Orthorhombic RbCuCaS2 from first principles

RbCuCaS2 was derived from RbAgZnS2 (Cmme; itself a constructed crystal) by replacing Ag by Cu, then replacing Zn by Ca.

How was it computed?
We optimised the atoms and lattice with plane-wave PBEsol in GPAW, keeping the symmetry. For comparison we relaxed it with the hybrid HSE06 (VASP), the machine-learned potential PET-OMAD-S and r2SCAN (VASP).

Computing times, on virtual CPUs of a shared Intel Xeon server
Method | k-points | One run
PBEsol (GPAW) | 5×5×5 | 1.8 min on 8 CPUs
r2SCAN (VASP) | 5×5×5 | not given
TM (VASP) | 5×5×5 | not given
DD-r2SCANH (VASP) | 3×3×3 | not given
HSE06 (VASP) | 3×3×3 | not given
PET-OMAD-S | n/a | under 1 s on 1 CPU
One run is the wall time to compute the 10-atom cell from scratch, at fixed geometry with those k-points, plus any analysis of its bands, orbitals and charges, which differs between methods. One run of DD-r2SCANH (VASP) leaves out the run for its permittivity. Semilocal runs correct the energies, forces and stresses of HSE06 (VASP) for a coarse k-mesh, and a single run's time leaves them out.

The cell's proportions changed by 37% as it relaxed. A machine-learned potential finds that this structure, once disturbed, distorts and gains at least 15 meV per atom. The formation energy's elemental references include the S8 molecule. The HSE06 k-mesh is coarse, which can put its gap about 0.05 eV off.

Where are the atoms?
The crystal is orthorhombic (Cmme). Its primitive cell in extended XYZ format, in Å:
10
Lattice="3.6359 -7.3174 0 3.6359 7.3174 0 0 0 5.2698" pbc="T T T"
S 3.636 1.616 3.88
S 3.636 -1.616 1.39
S 3.636 5.701 3.88
S 3.636 -5.701 1.39
Ca 5.454 0 2.635
Ca 1.818 0 2.635
Rb 3.636 3.659 1.22
Rb 3.636 -3.659 4.05
Cu 3.636 0 0
Cu 0 0 0

Rb has 4 S at 3.31 to 3.35 Å.

What does the calculation predict?
Property | PBEsol | HSE06 | PET-OMAD-S | r2SCAN
Band gap (eV) | 2.29 | 3.46 | n/a | 2.73
Formation energy (eV/atom) | −1.181 | −1.304 | −1.182 | −1.366
Volume per atom (Å³) | 28.04 | 29.87 | 28.07 | 29.05
Harmonic-mean hole mass (m_e) | n/a | n/a | n/a | 1.99
Highest TO phonon at Γ (cm⁻¹) | n/a | n/a | 411 | 410

In PBEsol the gap is indirect; the valence edge is mainly Cu d and S p. The hybrid DD-r2SCANH in the program VASP disagrees on the band gap, giving 4.40 eV.

What is known of its stability?
At 0 K, PBEsol finds it unstable against strain.